Relaxed structures from a DFT study of SiFI adsorbed on Si-terminated NbSi2(10-12)

They can include metastable forms and reference structures, such as a clean host or a free molecule. Learned potentials proposed many of the starting structures, and made any amorphous part.

A slab (FINb27Si61), relaxed in rev-vdW-DF2 with the first 45 atoms held:
90
Lattice="14.3393 0 0 -4.658 10.7008 0 0 0 25" pbc="T T F"
Si 10.837 1.617 6
Si 6.56 2.243 6.037
Si -0.275 5.184 6
Si 9.787 5.81 6.037
Si 2.952 8.751 6
Si -1.325 9.377 6.037
Si 13.782 0.504 6.487
Si 2.67 4.071 6.487
Si 5.897 7.638 6.487
Nb 8.364 0.541 6.881
Si 4.105 1.081 6.863
Nb 11.592 4.108 6.881
Si 7.332 4.648 6.863
Nb 0.479 7.674 6.881
Si 10.559 8.215 6.863
Nb 0.284 2.986 7.313
Nb 3.511 6.553 7.313
Nb 6.738 10.12 7.313
Nb 1.702 0.082 7.744
Nb 4.929 3.648 7.744
Nb 8.156 7.215 7.744
Si 9.119 3.031 7.763
Si -1.993 6.598 7.763
Si 1.234 10.165 7.763
Si 12.238 1.901 8.138
Si 1.126 5.468 8.138
Si 4.353 9.035 8.138
Si 6.803 2.023 8.588
Si 2.526 2.649 8.626
Si 10.03 5.59 8.588
Si 5.753 6.216 8.626
Si -1.082 9.157 8.588
Si 8.981 9.783 8.626
Si 9.748 0.911 9.076
Si -1.364 4.478 9.076
Si 1.863 8.045 9.076
Nb 4.331 0.947 9.47
Si 0.071 1.487 9.451
Nb 7.558 4.514 9.47
Si 3.298 5.054 9.451
Nb 10.785 8.081 9.47
Si 6.525 8.621 9.451
Nb 10.589 3.393 9.901
Nb -0.523 6.96 9.901
Nb 2.704 10.526 9.901
Nb 12.008 0.488 10.311
Si 5.064 3.423 10.315
Nb 0.891 4.06 10.303
Si 8.321 6.989 10.32
Nb 4.119 7.632 10.311
Si -2.799 10.559 10.322
Si 8.223 2.29 10.746
Si 11.445 5.878 10.711
Si 0.33 9.442 10.712
Si 2.727 2.433 11.235
Si 12.84 3.062 11.17
Si 5.947 5.996 11.214
Si 1.722 6.629 11.18
Si 9.186 9.565 11.25
Si 4.951 10.205 11.169
Si 5.715 1.351 11.703
Si 8.938 4.882 11.733
Si -2.184 8.467 11.716
Nb 0.315 1.381 12.035
Nb 3.531 4.946 12.028
Nb 6.77 8.519 12.033
Si 10.473 1.884 12.202
Si -0.644 5.457 12.204
Si 2.611 8.988 12.204
Nb 3.353 0.22 12.422
Nb 6.572 3.796 12.43
Nb 9.811 7.338 12.413
Si 12.29 0.231 12.949
Nb 7.973 0.863 12.92
Si 1.164 3.774 12.942
Nb 11.217 4.461 12.855
Nb 0.073 7.985 12.856
Si 4.416 7.308 12.957
Si 4.174 2.655 13.228
Si 7.398 6.247 13.171
Si -3.703 9.774 13.221
Si 4.958 9.7 13.538
Si 1.005 10.327 13.474
Si 12.831 2.61 13.564
Si 9.026 3.287 13.644
Si 1.665 6.126 13.575
Si -2.192 6.854 13.599
Si 6.958 3.543 14.887
I 7.271 1.147 15.877
F 6.815 4.391 16.254

A slab (FINb27Si61), relaxed in rev-vdW-DF2 with the first 45 atoms held:
90
Lattice="14.3393 0 0 -4.658 10.7008 0 0 0 25" pbc="T T F"
Si 10.837 1.617 6
Si 6.56 2.243 6.037
Si -0.275 5.184 6
Si 9.787 5.81 6.037
Si 2.952 8.751 6
Si -1.325 9.377 6.037
Si 13.782 0.504 6.487
Si 2.67 4.071 6.487
Si 5.897 7.638 6.487
Nb 8.364 0.541 6.881
Si 4.105 1.081 6.863
Nb 11.592 4.108 6.881
Si 7.332 4.648 6.863
Nb 0.479 7.674 6.881
Si 10.559 8.215 6.863
Nb 0.284 2.986 7.313
Nb 3.511 6.553 7.313
Nb 6.738 10.12 7.313
Nb 1.702 0.082 7.744
Nb 4.929 3.648 7.744
Nb 8.156 7.215 7.744
Si 9.119 3.031 7.763
Si -1.993 6.598 7.763
Si 1.234 10.165 7.763
Si 12.238 1.901 8.138
Si 1.126 5.468 8.138
Si 4.353 9.035 8.138
Si 6.803 2.023 8.588
Si 2.526 2.649 8.626
Si 10.03 5.59 8.588
Si 5.753 6.216 8.626
Si -1.082 9.157 8.588
Si 8.981 9.783 8.626
Si 9.748 0.911 9.076
Si -1.364 4.478 9.076
Si 1.863 8.045 9.076
Nb 4.331 0.947 9.47
Si 0.071 1.487 9.451
Nb 7.558 4.514 9.47
Si 3.298 5.054 9.451
Nb 10.785 8.081 9.47
Si 6.525 8.621 9.451
Nb 10.589 3.393 9.901
Nb -0.523 6.96 9.901
Nb 2.704 10.526 9.901
Nb 11.995 0.486 10.295
Si 5.099 3.426 10.317
Nb 0.897 4.05 10.337
Si 8.308 6.993 10.322
Nb 4.118 7.623 10.305
Si -2.811 10.567 10.328
Si 8.217 2.307 10.709
Si 11.452 5.866 10.716
Si 0.358 9.422 10.697
Si 2.755 2.418 11.166
Si 12.827 3.073 11.188
Si 5.956 5.994 11.249
Si 1.72 6.616 11.155
Si 4.951 10.189 11.172
Si 9.203 9.596 11.267
Si 5.738 1.308 11.699
Si 8.93 4.901 11.708
Si -2.164 8.477 11.716
Nb 0.284 1.396 12.047
Nb 3.535 4.934 12.039
Nb 6.77 8.509 12.035
Si 10.449 1.889 12.191
Si -0.642 5.452 12.245
Si 2.576 9.016 12.192
Nb 3.398 0.21 12.39
Nb 6.584 3.766 12.411
Nb 9.777 7.363 12.424
Nb 11.174 4.402 12.845
Si 12.235 0.193 12.933
Nb 7.967 0.87 12.86
Si 4.391 7.356 12.942
Nb 0.101 8.021 12.89
Si 1.202 3.832 12.973
Si 4.192 2.648 13.156
Si 7.418 6.194 13.21
Si -3.677 9.795 13.309
Si -2.285 6.739 13.531
Si 12.711 2.506 13.593
Si 8.907 3.277 13.592
Si 1.793 6.231 13.551
Si 4.919 9.718 13.573
Si 1.077 10.425 13.607
Si 1.857 1.328 14.052
F 1.705 1.613 15.636
I -1.107 7.763 15.585

A slab (FINb27Si61), relaxed in rev-vdW-DF2 with the first 45 atoms held:
90
Lattice="14.3393 0 0 -4.658 10.7008 0 0 0 25" pbc="T T F"
Si 10.837 1.617 6
Si 6.56 2.243 6.037
Si -0.275 5.184 6
Si 9.787 5.81 6.037
Si 2.952 8.751 6
Si -1.325 9.377 6.037
Si 13.782 0.504 6.487
Si 2.67 4.071 6.487
Si 5.897 7.638 6.487
Nb 8.364 0.541 6.881
Si 4.105 1.081 6.863
Nb 11.592 4.108 6.881
Si 7.332 4.648 6.863
Nb 0.479 7.674 6.881
Si 10.559 8.215 6.863
Nb 0.284 2.986 7.313
Nb 3.511 6.553 7.313
Nb 6.738 10.12 7.313
Nb 1.702 0.082 7.744
Nb 4.929 3.648 7.744
Nb 8.156 7.215 7.744
Si 9.119 3.031 7.763
Si -1.993 6.598 7.763
Si 1.234 10.165 7.763
Si 12.238 1.901 8.138
Si 1.126 5.468 8.138
Si 4.353 9.035 8.138
Si 6.803 2.023 8.588
Si 2.526 2.649 8.626
Si 10.03 5.59 8.588
Si 5.753 6.216 8.626
Si -1.082 9.157 8.588
Si 8.981 9.783 8.626
Si 9.748 0.911 9.076
Si -1.364 4.478 9.076
Si 1.863 8.045 9.076
Nb 4.331 0.947 9.47
Si 0.071 1.487 9.451
Nb 7.558 4.514 9.47
Si 3.298 5.054 9.451
Nb 10.785 8.081 9.47
Si 6.525 8.621 9.451
Nb 10.589 3.393 9.901
Nb -0.523 6.96 9.901
Nb 2.704 10.526 9.901
Nb 11.997 0.499 10.306
Si 5.084 3.424 10.323
Nb 0.897 4.061 10.322
Si 8.305 6.984 10.323
Nb 4.122 7.624 10.308
Si -2.777 10.568 10.345
Si 8.212 2.308 10.713
Si 11.439 5.867 10.713
Si 0.323 9.458 10.725
Si 2.723 2.409 11.245
Si 12.827 3.073 11.188
Si 1.738 6.627 11.153
Si 9.153 9.544 11.183
Si 4.951 10.198 11.173
Si 5.955 5.998 11.263
Si 5.701 1.327 11.706
Si 8.932 4.895 11.716
Si -2.173 8.47 11.717
Nb 0.284 1.382 12.026
Nb 3.539 4.942 12.033
Nb 6.761 8.514 12.036
Si 10.454 1.894 12.205
Si -0.664 5.449 12.198
Si 2.575 9.023 12.178
Nb 6.583 3.771 12.413
Nb 9.804 7.349 12.417
Nb 3.337 0.213 12.513
Si 12.264 0.206 12.943
Nb 7.958 0.872 12.866
Nb 11.188 4.439 12.872
Si 4.375 7.367 12.943
Nb 0.105 7.992 12.865
Si 1.15 3.726 12.975
Si 4.195 2.679 13.187
Si 7.429 6.204 13.217
Si -3.814 9.798 13.154
Si 1.635 6.046 13.522
Si 12.756 2.554 13.583
Si 8.912 3.289 13.601
Si -2.244 6.829 13.567
Si 4.944 9.742 13.57
Si 1.082 10.424 13.617
Si -0.511 8.508 15.18
I -1.823 10.644 15.67
F -0.43 7.83 16.64

A slab (FINb27Si61), relaxed in rev-vdW-DF2 with the first 45 atoms held:
90
Lattice="14.3393 0 0 -4.658 10.7008 0 0 0 25" pbc="T T F"
Si 10.837 1.617 6
Si 6.56 2.243 6.037
Si -0.275 5.184 6
Si 9.787 5.81 6.037
Si 2.952 8.751 6
Si -1.325 9.377 6.037
Si 13.782 0.504 6.487
Si 2.67 4.071 6.487
Si 5.897 7.638 6.487
Nb 8.364 0.541 6.881
Si 4.105 1.081 6.863
Nb 11.592 4.108 6.881
Si 7.332 4.648 6.863
Nb 0.479 7.674 6.881
Si 10.559 8.215 6.863
Nb 0.284 2.986 7.313
Nb 3.511 6.553 7.313
Nb 6.738 10.12 7.313
Nb 1.702 0.082 7.744
Nb 4.929 3.648 7.744
Nb 8.156 7.215 7.744
Si 9.119 3.031 7.763
Si -1.993 6.598 7.763
Si 1.234 10.165 7.763
Si 12.238 1.901 8.138
Si 1.126 5.468 8.138
Si 4.353 9.035 8.138
Si 6.803 2.023 8.588
Si 2.526 2.649 8.626
Si 10.03 5.59 8.588
Si 5.753 6.216 8.626
Si -1.082 9.157 8.588
Si 8.981 9.783 8.626
Si 9.748 0.911 9.076
Si -1.364 4.478 9.076
Si 1.863 8.045 9.076
Nb 4.331 0.947 9.47
Si 0.071 1.487 9.451
Nb 7.558 4.514 9.47
Si 3.298 5.054 9.451
Nb 10.785 8.081 9.47
Si 6.525 8.621 9.451
Nb 10.589 3.393 9.901
Nb -0.523 6.96 9.901
Nb 2.704 10.526 9.901
Nb 12.004 0.495 10.309
Si 5.091 3.435 10.319
Nb 0.898 4.057 10.305
Si 8.311 6.995 10.324
Nb 4.121 7.624 10.306
Si -2.811 10.561 10.332
Si 8.218 2.302 10.713
Si 11.448 5.87 10.71
Si 0.348 9.432 10.711
Si 12.829 3.071 11.182
Si 1.718 6.63 11.177
Si 9.177 9.561 11.238
Si 4.949 10.203 11.181
Si 2.736 2.419 11.267
Si 5.953 6 11.258
Si 8.937 4.899 11.709
Si -2.177 8.457 11.703
Si 5.677 1.332 11.761
Nb 0.298 1.39 12.034
Nb 3.527 4.959 12.038
Nb 6.764 8.521 12.037
Si 10.465 1.896 12.215
Si -0.655 5.46 12.205
Si 2.604 9.014 12.19
Nb 3.362 0.18 12.444
Nb 6.593 3.772 12.409
Nb 9.816 7.344 12.416
Si 12.271 0.232 12.949
Nb 7.959 0.884 12.868
Si 1.141 3.798 12.942
Nb 11.193 4.457 12.867
Si 4.394 7.363 12.945
Nb 0.081 8.009 12.869
Si 4.191 2.748 13.246
Si 7.426 6.206 13.213
Si -3.71 9.774 13.217
Si 12.81 2.605 13.581
Si 8.923 3.293 13.594
Si 1.691 6.163 13.58
Si -2.185 6.853 13.605
Si 4.929 9.741 13.581
Si 1.082 10.352 13.601
Si 3.193 1.066 14.833
F 1.887 1.686 15.574
I 4.791 0.952 16.746

A slab (FINb27Si61), relaxed in rev-vdW-DF2 with the first 45 atoms held:
90
Lattice="14.3393 0 0 -4.658 10.7008 0 0 0 25" pbc="T T F"
Si 10.837 1.617 6
Si 6.56 2.243 6.037
Si -0.275 5.184 6
Si 9.787 5.81 6.037
Si 2.952 8.751 6
Si -1.325 9.377 6.037
Si 13.782 0.504 6.487
Si 2.67 4.071 6.487
Si 5.897 7.638 6.487
Nb 8.364 0.541 6.881
Si 4.105 1.081 6.863
Nb 11.592 4.108 6.881
Si 7.332 4.648 6.863
Nb 0.479 7.674 6.881
Si 10.559 8.215 6.863
Nb 0.284 2.986 7.313
Nb 3.511 6.553 7.313
Nb 6.738 10.12 7.313
Nb 1.702 0.082 7.744
Nb 4.929 3.648 7.744
Nb 8.156 7.215 7.744
Si 9.119 3.031 7.763
Si -1.993 6.598 7.763
Si 1.234 10.165 7.763
Si 12.238 1.901 8.138
Si 1.126 5.468 8.138
Si 4.353 9.035 8.138
Si 6.803 2.023 8.588
Si 2.526 2.649 8.626
Si 10.03 5.59 8.588
Si 5.753 6.216 8.626
Si -1.082 9.157 8.588
Si 8.981 9.783 8.626
Si 9.748 0.911 9.076
Si -1.364 4.478 9.076
Si 1.863 8.045 9.076
Nb 4.331 0.947 9.47
Si 0.071 1.487 9.451
Nb 7.558 4.514 9.47
Si 3.298 5.054 9.451
Nb 10.785 8.081 9.47
Si 6.525 8.621 9.451
Nb 10.589 3.393 9.901
Nb -0.523 6.96 9.901
Nb 2.704 10.526 9.901
Nb 12.011 0.492 10.306
Si 5.085 3.42 10.318
Nb 0.895 4.049 10.297
Si 8.323 6.992 10.336
Nb 4.113 7.63 10.307
Si -2.794 10.572 10.311
Si 8.22 2.304 10.707
Si 11.436 5.863 10.713
Si 0.34 9.432 10.704
Si 2.725 2.431 11.245
Si 12.83 3.06 11.174
Si 5.921 5.969 11.193
Si 1.727 6.627 11.168
Si 4.945 10.206 11.178
Si 9.159 9.551 11.305
Si 5.725 1.325 11.701
Si 8.93 4.893 11.724
Si -2.194 8.45 11.721
Nb 0.309 1.397 12.024
Nb 3.531 4.942 12.038
Nb 6.74 8.509 12.026
Si 10.445 1.889 12.208
Si -0.608 5.446 12.2
Si 2.575 9.027 12.206
Nb 3.389 0.206 12.375
Nb 6.587 3.76 12.402
Nb 9.764 7.328 12.491
Nb 11.195 4.43 12.848
Nb 0.09 8.023 12.85
Si 12.226 0.224 12.945
Nb 7.967 0.883 12.861
Si 1.171 3.779 12.943
Si 4.38 7.358 12.944
Si 4.212 2.638 13.191
Si 7.302 6.188 13.157
Si -3.564 9.913 13.215
Si 12.815 2.598 13.575
Si 8.933 3.284 13.612
Si 1.719 6.182 13.561
Si -2.194 6.78 13.58
Si 4.904 9.72 13.577
Si 1.04 10.421 13.599
Si -2.879 8.555 14.965
I 9.093 7.619 15.531
F -2.241 8.982 16.385
